Relaxed structures from a DFT study of Fe on Co's site at the basal ⟨a⟩ edge dislocation in Co (P63/mmc)

They can include metastable forms and reference structures, such as a clean host or a free molecule. Learned potentials proposed many of the starting structures, and made any amorphous part.

The defect in the dipole's cell (Co743Fe, net moment 1235.8 μB), relaxed in RPBE with the first 502 atoms held:
744
Lattice="39.1538 0 0 0.0682 24.4975 2.1788 0 0 8.7151" pbc="T T T"
Co 9.427 5.296 0.511
Co 12.111 5.293 0.528
Co 6.728 5.303 0.561
Co 14.832 5.261 0.603
Co 19.924 0.987 0.742
Co 17.309 1.12 0.718
Co 14.694 1.227 0.691
Co 6.795 1.272 0.68
Co 9.428 1.291 0.673
Co 12.07 1.279 0.676
Co 25.227 4.828 0.71
Co 22.678 4.904 0.705
Co 20.113 5.01 0.694
Co 17.511 5.135 0.667
Co 25.126 0.775 0.777
Co 22.529 0.862 0.76
Co 5.88 9.446 0.857
Co 10.704 9.447 0.927
Co 8.297 9.457 0.914
Co 13.114 9.45 0.887
Co 8.098 3.301 1.234
Co 10.758 3.294 1.22
Co 16.056 3.208 1.316
Co 13.414 3.287 1.257
Co 24.245 15.09 1.342
Co 23.881 2.838 1.432
Co 21.295 2.939 1.408
Co 18.688 3.068 1.37
Co 24.046 6.899 1.417
Co 21.556 6.989 1.432
Co 24.162 10.996 1.392
Co 21.711 11.099 1.433
Co 21.816 15.221 1.413
Co 19.091 7.109 1.463
Co 16.668 7.256 1.538
Co 19.27 11.233 1.478
Co 16.831 11.371 1.524
Co 19.377 15.364 1.459
Co 2.073 15.455 1.482
Co 4.541 15.55 1.504
Co 16.923 15.485 1.489
Co 7.018 15.61 1.521
Co 9.498 15.634 1.53
Co 11.977 15.621 1.527
Co 14.454 15.571 1.511
Co 7.053 11.51 1.598
Co 9.497 11.519 1.625
Co 11.937 11.513 1.614
Co 14.385 11.471 1.573
Co 7.105 7.394 1.748
Co 14.284 7.38 1.679
Co 9.499 7.357 1.81
Co 11.901 7.366 1.789
Co 29.078 17.145 2.542
Co 26.68 17.123 2.584
Co 31.478 17.118 2.581
Co 8.084 5.301 2.708
Co 10.768 5.293 2.689
Co 13.466 5.29 2.739
Co 26.629 12.991 2.748
Co 24.3 17.139 2.715
Co 33.857 17.119 2.71
Co 16.184 5.202 2.819
Co 24.104 8.946 2.848
Co 24.179 13.047 2.793
Co 21.736 13.16 2.842
Co 21.909 17.282 2.842
Co 36.248 17.255 2.838
Co 23.828 0.813 2.948
Co 21.228 0.921 2.93
Co 18.617 1.054 2.909
Co 5.487 1.244 2.867
Co 16.001 1.18 2.883
Co 8.109 1.286 2.854
Co 10.75 1.288 2.852
Co 13.384 1.26 2.861
Co 23.953 4.862 2.887
Co 21.398 4.954 2.88
Co 18.818 5.07 2.862
Co 21.639 9.041 2.872
Co 19.189 9.169 2.905
Co 19.297 13.301 2.887
Co 16.854 13.429 2.932
Co 19.474 17.422 2.902
Co 38.682 17.392 2.898
Co 2 17.507 2.923
Co 17 17.535 2.927
Co 4.494 17.596 2.936
Co 14.507 17.618 2.94
Co 6.996 17.656 2.944
Co 9.501 17.681 2.947
Co 12.005 17.668 2.946
Co 1.774 21.559 2.94
Co 17.234 21.588 2.938
Co 4.356 21.657 2.92
Co 6.929 21.723 2.91
Co 12.077 21.736 2.91
Co 14.652 21.68 2.919
Co 9.502 21.751 2.907
Co 26.424 0.747 2.964
Co 16.754 9.315 2.956
Co 14.325 9.43 3.032
Co 4.591 13.5 2.958
Co 14.402 13.522 2.971
Co 7.047 13.562 2.987
Co 9.499 13.581 2.998
Co 11.949 13.57 2.994
Co 22.46 21.324 3.022
Co 35.703 21.3 3.024
Co 38.328 21.434 2.974
Co 19.834 21.465 2.972
Co 9.501 9.449 3.107
Co 7.091 9.462 3.068
Co 11.908 9.45 3.091
Co 25.101 21.222 3.082
Co 27.752 21.205 3.129
Co 30.413 21.201 3.13
Co 33.064 21.208 3.083
Co 6.774 3.299 3.437
Co 9.428 3.297 3.399
Co 12.088 3.293 3.412
Co 27.871 15.05 3.433
Co 17.375 3.14 3.523
Co 14.736 3.26 3.465
Co 25.459 15.054 3.483
Co 25.169 2.801 3.617
Co 22.59 2.884 3.6
Co 19.995 3.001 3.57
Co 22.799 6.94 3.602
Co 20.319 7.046 3.622
Co 22.936 11.042 3.591
Co 25.389 10.961 3.555
Co 20.49 11.164 3.634
Co 23.031 15.149 3.56
Co 20.598 15.294 3.617
Co 3.142 19.59 3.646
Co 15.861 19.616 3.647
Co 5.689 19.667 3.643
Co 8.231 19.712 3.642
Co 10.772 19.718 3.642
Co 13.314 19.685 3.644
Co 21.213 23.411 3.63
Co 18.601 23.545 3.607
Co 3.012 23.633 3.595
Co 5.606 23.722 3.579
Co 13.402 23.739 3.573
Co 15.998 23.662 3.589
Co 8.2 23.768 3.565
Co 10.802 23.773 3.561
Co 17.873 7.18 3.671
Co 18.051 11.304 3.68
Co 15.61 11.429 3.727
Co 18.152 15.428 3.654
Co 3.305 15.506 3.672
Co 15.69 15.533 3.68
Co 5.779 15.585 3.692
Co 8.258 15.627 3.706
Co 10.738 15.632 3.709
Co 13.216 15.601 3.699
Co 34.491 19.244 3.732
Co 23.664 19.266 3.73
Co 21.01 19.397 3.677
Co 37.147 19.369 3.677
Co 0.583 19.487 3.654
Co 18.421 19.517 3.656
Co 26.449 23.228 3.676
Co 29.087 23.209 3.681
Co 23.829 23.294 3.657
Co 15.473 7.331 3.782
Co 5.828 11.487 3.755
Co 8.277 11.519 3.794
Co 10.717 11.517 3.803
Co 13.16 11.499 3.775
Co 26.388 19.205 3.81
Co 29.078 19.205 3.846
Co 31.767 19.197 3.812
Co 13.095 7.382 3.925
Co 8.299 7.373 3.97
Co 10.701 7.354 3.988
Co 27.876 17.14 4.731
Co 30.28 17.137 4.73
Co 25.489 17.111 4.819
Co 32.668 17.101 4.815
Co 6.728 5.302 4.919
Co 9.427 5.296 4.868
Co 12.111 5.294 4.886
Co 25.404 13.011 4.948
Co 14.694 1.227 5.049
Co 6.795 1.272 5.037
Co 9.428 1.291 5.031
Co 12.07 1.279 5.034
Co 17.511 5.135 5.024
Co 14.831 5.261 4.96
Co 25.342 8.911 5.017
Co 22.87 8.989 5.038
Co 22.956 13.097 4.997
Co 20.517 13.23 5.044
Co 23.109 17.205 4.966
Co 35.048 17.182 4.961
Co 25.126 0.775 5.135
Co 22.529 0.862 5.118
Co 19.924 0.987 5.099
Co 17.309 1.12 5.075
Co 25.227 4.828 5.067
Co 22.678 4.904 5.063
Co 20.113 5.01 5.052
Co 20.412 9.102 5.065
Co 17.97 9.241 5.106
Co 18.077 13.368 5.088
Co 15.628 13.481 5.131
Co 37.459 17.326 5.054
Co 20.697 17.355 5.057
Co 0.76 17.452 5.092
Co 18.241 17.482 5.096
Co 3.245 17.555 5.109
Co 5.744 17.63 5.119
Co 13.257 17.647 5.123
Co 15.755 17.58 5.113
Co 8.248 17.673 5.125
Co 10.753 17.679 5.126
Co 0.477 21.499 5.134
Co 18.531 21.53 5.132
Co 3.067 21.612 5.108
Co 15.941 21.639 5.106
Co 5.642 21.695 5.093
Co 8.215 21.742 5.087
Co 10.789 21.749 5.087
Co 13.364 21.713 5.092
Co 5.88 9.446 5.214
Co 15.539 9.382 5.171
Co 13.114 9.45 5.245
Co 5.819 13.536 5.153
Co 8.274 13.576 5.174
Co 10.724 13.579 5.176
Co 13.175 13.552 5.164
Co 34.384 21.243 5.232
Co 23.78 21.263 5.231
Co 21.144 21.395 5.174
Co 37.018 21.367 5.176
Co 10.704 9.447 5.285
Co 8.297 9.457 5.272
Co 26.425 21.207 5.288
Co 29.083 21.204 5.315
Co 31.741 21.198 5.289
Co 8.099 3.301 5.591
Co 10.759 3.294 5.577
Co 13.414 3.287 5.615
Co 26.667 15.046 5.632
Co 29.075 15.052 5.604
Co 18.688 3.068 5.727
Co 16.056 3.208 5.674
Co 24.162 10.996 5.749
Co 24.245 15.089 5.7
Co 6.902 23.75 5.75
Co 9.5 23.775 5.739
Co 12.103 23.761 5.744
Co 23.881 2.838 5.789
Co 21.295 2.939 5.766
Co 24.046 6.899 5.774
Co 21.556 6.989 5.789
Co 19.091 7.109 5.82
Co 21.711 11.099 5.791
Co 19.27 11.233 5.835
Co 21.816 15.221 5.771
Co 19.377 15.364 5.816
Co 2.073 15.455 5.839
Co 16.923 15.485 5.847
Co 38.447 19.429 5.842
Co 1.865 19.542 5.828
Co 19.71 19.459 5.843
Co 4.416 19.633 5.823
Co 17.138 19.57 5.829
Co 6.96 19.694 5.821
Co 9.501 19.72 5.82
Co 12.043 19.706 5.822
Co 14.587 19.655 5.824
Co 22.522 23.348 5.822
Co 25.137 23.254 5.847
Co 19.906 23.478 5.797
Co 17.298 23.608 5.777
Co 4.309 23.683 5.766
Co 14.7 23.706 5.76
Co 16.668 7.256 5.895
Co 16.831 11.371 5.882
Co 14.385 11.471 5.93
Co 4.541 15.55 5.861
Co 7.018 15.61 5.879
Co 9.498 15.634 5.888
Co 11.977 15.621 5.884
Co 14.454 15.571 5.869
Co 22.325 19.331 5.877
Co 35.831 19.305 5.878
Co 27.766 23.214 5.859
Co 14.284 7.38 6.036
Co 7.053 11.51 5.956
Co 9.497 11.519 5.982
Co 11.937 11.513 5.972
Co 25.026 19.218 5.951
Co 27.737 19.205 6.015
Co 30.42 19.202 6.016
Co 33.129 19.204 5.953
Co 7.105 7.393 6.106
Co 11.901 7.366 6.147
Co 9.498 7.357 6.167
Co 26.68 17.123 6.941
Co 29.078 17.146 6.9
Co 31.477 17.117 6.939
Co 10.768 5.293 7.047
Co 8.084 5.301 7.065
Co 13.467 5.29 7.097
Co 26.629 12.991 7.106
Co 24.3 17.137 7.073
Co 33.857 17.12 7.067
Co 5.487 1.244 7.225
Co 16.001 1.18 7.24
Co 8.109 1.286 7.211
Co 10.75 1.288 7.21
Co 13.385 1.26 7.218
Co 23.953 4.862 7.244
Co 21.398 4.954 7.237
Co 18.818 5.07 7.22
Co 16.184 5.202 7.176
Co 24.104 8.946 7.205
Co 21.639 9.041 7.229
Co 24.179 13.047 7.151
Co 21.736 13.16 7.199
Co 19.297 13.3 7.245
Co 21.909 17.282 7.2
Co 36.248 17.255 7.195
Co 26.424 0.747 7.322
Co 23.828 0.813 7.305
Co 21.228 0.921 7.288
Co 18.617 1.054 7.266
Co 19.189 9.169 7.262
Co 16.754 9.314 7.314
Co 16.854 13.429 7.289
Co 4.591 13.5 7.315
Co 14.402 13.522 7.328
Co 7.047 13.562 7.345
Co 19.474 17.422 7.259
Co 38.682 17.392 7.256
Co 2 17.507 7.28
Co 17.001 17.535 7.285
Co 4.494 17.596 7.293
Co 14.507 17.618 7.297
Co 6.996 17.656 7.302
Co 9.501 17.681 7.305
Co 12.005 17.668 7.304
Co 38.328 21.434 7.332
Co 19.834 21.465 7.33
Co 1.774 21.558 7.298
Co 17.234 21.588 7.296
Co 4.356 21.658 7.278
Co 6.929 21.723 7.268
Co 12.077 21.736 7.267
Co 14.652 21.68 7.276
Co 9.502 21.751 7.265
Co 14.325 9.43 7.389
Co 7.091 9.461 7.426
Co 11.908 9.45 7.449
Co 9.499 13.581 7.356
Co 11.949 13.57 7.351
Co 25.101 21.222 7.439
Co 33.064 21.208 7.441
Co 22.461 21.324 7.38
Co 35.703 21.3 7.382
Co 9.501 9.449 7.464
Co 27.753 21.205 7.486
Co 30.413 21.201 7.487
Co 6.773 3.299 7.794
Co 9.428 3.296 7.756
Co 12.088 3.293 7.769
Co 14.736 3.26 7.823
Co 25.459 15.055 7.841
Co 27.871 15.051 7.79
Co 19.995 3.001 7.927
Co 17.375 3.14 7.881
Co 22.936 11.042 7.948
Co 25.389 10.961 7.912
Co 23.031 15.149 7.917
Co 5.605 23.722 7.937
Co 13.402 23.739 7.93
Co 15.998 23.662 7.947
Co 8.2 23.768 7.922
Co 10.802 23.773 7.919
Co 25.169 2.801 7.975
Co 22.59 2.884 7.958
Co 22.799 6.94 7.959
Co 20.319 7.046 7.98
Co 17.873 7.18 8.028
Co 20.49 11.164 7.992
Co 18.051 11.304 8.037
Co 20.598 15.294 7.975
Co 18.152 15.428 8.011
Co 3.305 15.506 8.03
Co 15.69 15.532 8.037
Co 5.779 15.585 8.049
Co 21.01 19.397 8.035
Co 37.147 19.368 8.035
Co 0.583 19.487 8.012
Co 18.421 19.517 8.013
Co 3.142 19.59 8.003
Co 15.861 19.616 8.005
Co 5.689 19.667 8
Co 8.231 19.712 7.999
Co 10.772 19.718 8
Co 13.314 19.685 8.001
Co 26.449 23.228 8.033
Co 29.087 23.209 8.039
Co 23.829 23.294 8.014
Co 21.214 23.411 7.987
Co 18.601 23.545 7.965
Co 3.012 23.633 7.953
Co 15.473 7.33 8.139
Co 15.61 11.429 8.085
Co 5.828 11.487 8.112
Co 13.16 11.5 8.132
Co 8.258 15.627 8.063
Co 10.738 15.632 8.067
Co 13.216 15.601 8.056
Co 34.491 19.245 8.09
Co 23.664 19.265 8.088
Co 8.276 11.519 8.152
Co 10.717 11.517 8.16
Co 26.389 19.205 8.168
Co 29.079 19.205 8.204
Co 31.768 19.196 8.169
Co 8.298 7.372 8.327
Co 10.701 7.354 8.346
Co 13.095 7.382 8.282
Co 27.876 17.14 9.089
Co 30.281 17.137 9.088
Co 25.489 17.112 9.176
Co 32.668 17.101 9.172
Co 25.404 13.012 9.306
Co 23.109 17.205 9.323
Co 35.048 17.182 9.318
Co 25.342 8.911 9.374
Co 22.87 8.989 9.395
Co 20.412 9.102 9.423
Co 22.956 13.097 9.354
Co 20.517 13.23 9.401
Co 18.077 13.368 9.446
Co 37.459 17.326 9.411
Co 20.697 17.355 9.415
Co 0.76 17.452 9.449
Co 5.642 21.695 9.45
Co 8.215 21.742 9.444
Co 10.789 21.749 9.444
Co 13.364 21.713 9.449
Co 17.97 9.241 9.464
Co 15.539 9.382 9.529
Co 5.819 13.536 9.511
Co 15.628 13.481 9.489
Co 8.274 13.576 9.531
Co 10.724 13.579 9.534
Co 13.175 13.551 9.521
Co 18.241 17.482 9.453
Co 3.245 17.555 9.466
Co 5.744 17.63 9.477
Co 13.257 17.647 9.48
Co 15.755 17.58 9.471
Co 8.248 17.673 9.482
Co 10.753 17.679 9.484
Co 21.144 21.395 9.532
Co 37.018 21.367 9.533
Co 0.477 21.499 9.492
Co 18.531 21.53 9.49
Co 3.066 21.612 9.465
Co 15.941 21.639 9.463
Co 26.425 21.207 9.645
Co 31.741 21.198 9.647
Co 34.384 21.243 9.589
Co 23.78 21.263 9.588
Co 29.083 21.204 9.672
Co 26.667 15.047 9.99
Co 29.075 15.052 9.961
Co 17.298 23.608 10.134
Co 4.309 23.683 10.124
Co 6.902 23.75 10.108
Co 14.7 23.706 10.117
Co 9.5 23.776 10.097
Co 12.103 23.761 10.102
Co 22.325 19.33 10.234
Co 35.831 19.305 10.236
Co 38.447 19.429 10.2
Co 1.865 19.542 10.185
Co 19.71 19.459 10.2
Co 4.416 19.632 10.18
Co 17.138 19.57 10.187
Co 6.96 19.694 10.178
Co 9.501 19.72 10.178
Co 12.043 19.706 10.179
Co 14.587 19.655 10.181
Co 27.766 23.214 10.216
Co 22.522 23.348 10.18
Co 25.137 23.254 10.204
Co 19.906 23.478 10.154
Co 25.026 19.219 10.308
Co 33.129 19.204 10.31
Co 27.738 19.205 10.373
Co 30.42 19.201 10.373
Co 4.011 5.226 0.641
Co 38.116 0.953 0.747
Co 1.569 1.085 0.726
Co 4.181 1.202 0.7
Co 27.77 4.785 0.712
Co 30.312 4.781 0.713
Co 32.858 4.822 0.711
Co 35.399 4.865 0.719
Co 37.947 4.987 0.703
Co 1.378 5.1 0.686
Co 27.724 0.73 0.791
Co 30.327 0.726 0.792
Co 32.923 0.759 0.781
Co 35.516 0.839 0.765
Co 2.816 3.167 1.345
Co 5.452 3.278 1.287
Co 29.031 2.748 1.447
Co 26.456 2.773 1.443
Co 31.605 2.766 1.446
Co 34.176 2.817 1.441
Co 36.758 2.908 1.424
Co 0.197 3.033 1.391
Co 26.546 6.84 1.409
Co 29.05 6.818 1.407
Co 31.553 6.834 1.41
Co 34.054 6.886 1.427
Co 36.559 6.968 1.438
Co 39.036 7.077 1.449
Co 26.615 10.937 1.364
Co 29.065 10.919 1.356
Co 31.516 10.928 1.362
Co 33.97 10.987 1.39
Co 36.428 11.08 1.428
Co 36.335 15.195 1.408
Co 2.326 7.209 1.496
Co 38.872 11.198 1.465
Co 2.16 11.333 1.507
Co 38.774 15.333 1.452
Co 4.726 7.352 1.606
Co 4.603 11.448 1.552
Co 29.07 12.981 2.728
Co 31.512 12.983 2.746
Co 2.685 5.163 2.847
Co 5.365 5.279 2.782
Co 26.58 8.887 2.83
Co 29.059 8.865 2.823
Co 31.54 8.881 2.829
Co 34.018 8.934 2.849
Co 33.963 13.032 2.792
Co 36.408 13.137 2.838
Co 36.814 0.893 2.937
Co 0.265 1.02 2.915
Co 2.875 1.147 2.892
Co 26.498 4.802 2.89
Co 29.041 4.779 2.891
Co 31.583 4.795 2.891
Co 34.125 4.846 2.895
Co 36.672 4.931 2.892
Co 0.083 5.04 2.875
Co 36.488 9.021 2.87
Co 38.945 9.136 2.893
Co 2.233 9.27 2.933
Co 38.848 13.267 2.879
Co 2.139 13.396 2.918
Co 29.025 0.723 2.973
Co 31.625 0.738 2.965
Co 34.219 0.794 2.953
Co 4.665 9.403 2.997
Co 30.278 15.047 3.431
Co 1.504 3.098 3.549
Co 4.133 3.23 3.496
Co 27.841 10.923 3.537
Co 30.29 10.92 3.536
Co 32.69 15.043 3.48
Co 27.743 2.755 3.625
Co 30.318 2.751 3.626
Co 32.89 2.787 3.622
Co 35.465 2.864 3.611
Co 38.052 2.968 3.587
Co 27.797 6.824 3.586
Co 30.302 6.821 3.586
Co 25.295 6.865 3.591
Co 32.808 6.856 3.592
Co 35.308 6.923 3.603
Co 37.797 7.02 3.616
Co 1.109 7.14 3.646
Co 32.743 10.952 3.552
Co 35.2 11.023 3.586
Co 37.651 11.136 3.625
Co 35.12 15.128 3.554
Co 37.553 15.266 3.611
Co 0.845 15.396 3.647
Co 36.955 23.382 3.636
Co 0.411 23.51 3.614
Co 3.532 7.281 3.721
Co 0.94 11.266 3.665
Co 3.38 11.396 3.708
Co 31.725 23.217 3.678
Co 34.343 23.274 3.661
Co 5.916 7.396 3.861
Co 27.85 12.983 4.912
Co 30.29 12.98 4.911
Co 32.735 13.002 4.945
Co 1.379 5.1 5.043
Co 4.012 5.226 4.999
Co 27.819 8.871 5.004
Co 30.298 8.869 5.003
Co 32.777 8.903 5.016
Co 35.254 8.969 5.041
Co 35.186 13.079 4.993
Co 37.629 13.202 5.037
Co 27.724 0.73 5.149
Co 30.326 0.726 5.149
Co 32.921 0.759 5.138
Co 35.516 0.838 5.123
Co 38.117 0.954 5.104
Co 1.57 1.085 5.083
Co 4.181 1.201 5.058
Co 27.769 4.785 5.069
Co 30.31 4.781 5.07
Co 32.85 4.816 5.071
Co 35.397 4.89 5.077
Co 37.954 4.984 5.062
Co 37.72 9.075 5.058
Co 1.015 9.201 5.09
Co 3.45 9.34 5.14
Co 0.916 13.333 5.077
Co 3.364 13.453 5.117
Co 5.452 3.277 5.645
Co 31.482 15.04 5.63
Co 0.198 3.031 5.749
Co 2.816 3.166 5.703
Co 26.615 10.937 5.722
Co 29.065 10.919 5.713
Co 31.516 10.931 5.721
Co 33.971 10.987 5.744
Co 33.904 15.073 5.695
Co 29.031 2.748 5.805
Co 26.456 2.773 5.801
Co 31.605 2.764 5.804
Co 34.176 2.816 5.793
Co 36.758 2.908 5.776
Co 26.546 6.84 5.767
Co 29.049 6.818 5.764
Co 31.551 6.834 5.766
Co 34.052 6.886 5.766
Co 36.559 6.969 5.779
Co 39.036 7.077 5.806
Co 36.427 11.081 5.782
Co 38.873 11.2 5.824
Co 36.335 15.195 5.765
Co 38.774 15.333 5.81
Co 33.036 23.239 5.849
Co 35.649 23.322 5.827
Co 38.261 23.445 5.802
Co 1.713 23.574 5.783
Co 2.326 7.209 5.854
Co 2.16 11.333 5.865
Co 4.603 11.448 5.91
Co 30.408 23.209 5.859
Co 4.726 7.352 5.964
Co 5.365 5.28 7.139
Co 29.07 12.981 7.086
Co 31.511 12.985 7.103
Co 33.962 13.033 7.148
Co 2.876 1.147 7.25
Co 26.498 4.802 7.247
Co 29.04 4.778 7.249
Co 31.58 4.793 7.248
Co 34.119 4.825 7.247
Co 36.68 4.912 7.244
Co 0.086 5.04 7.233
Co 2.685 5.162 7.205
Co 26.58 8.887 7.188
Co 29.059 8.865 7.181
Co 31.538 8.881 7.186
Co 34.013 8.956 7.2
Co 36.492 9.042 7.222
Co 36.408 13.137 7.194
Co 38.849 13.269 7.236
Co 29.025 0.723 7.33
Co 31.624 0.736 7.323
Co 34.218 0.793 7.309
Co 36.815 0.892 7.292
Co 0.266 1.018 7.272
Co 38.946 9.135 7.251
Co 2.234 9.27 7.291
Co 2.139 13.396 7.276
Co 4.665 9.403 7.355
Co 30.277 15.048 7.789
Co 32.69 15.043 7.837
Co 38.054 2.965 7.945
Co 1.504 3.098 7.907
Co 4.133 3.23 7.853
Co 27.797 6.824 7.943
Co 30.303 6.821 7.943
Co 25.295 6.865 7.948
Co 32.797 6.855 7.948
Co 27.84 10.924 7.894
Co 30.289 10.921 7.893
Co 32.741 10.956 7.91
Co 35.199 11.025 7.944
Co 35.119 15.129 7.912
Co 27.743 2.755 7.982
Co 30.317 2.75 7.984
Co 32.888 2.783 7.981
Co 35.466 2.863 7.967
Fe 35.303 6.922 7.959
Co 37.804 7.019 7.974
Co 1.108 7.14 8.003
Co 37.652 11.14 7.983
Co 0.94 11.266 8.022
Co 37.553 15.265 7.969
Co 0.845 15.396 8.005
Co 31.725 23.217 8.035
Co 34.342 23.274 8.018
Co 36.956 23.382 7.993
Co 0.411 23.51 7.971
Co 3.531 7.281 8.078
Co 3.381 11.396 8.066
Co 5.915 7.396 8.218
Co 27.85 12.983 9.27
Co 30.29 12.979 9.269
Co 32.736 13.002 9.303
Co 27.82 8.871 9.361
Co 30.3 8.869 9.361
Co 32.784 8.897 9.371
Co 35.255 8.995 9.399
Co 37.715 9.069 9.414
Co 1.013 9.201 9.448
Co 35.187 13.079 9.351
Co 37.628 13.203 9.395
Co 0.916 13.333 9.435
Co 3.45 9.34 9.498
Co 3.364 13.453 9.475
Co 31.482 15.04 9.987
Co 33.904 15.072 10.053
Co 1.713 23.574 10.14
Co 30.408 23.209 10.217
Co 33.036 23.239 10.207
Co 35.649 23.321 10.185
Co 38.261 23.445 10.16
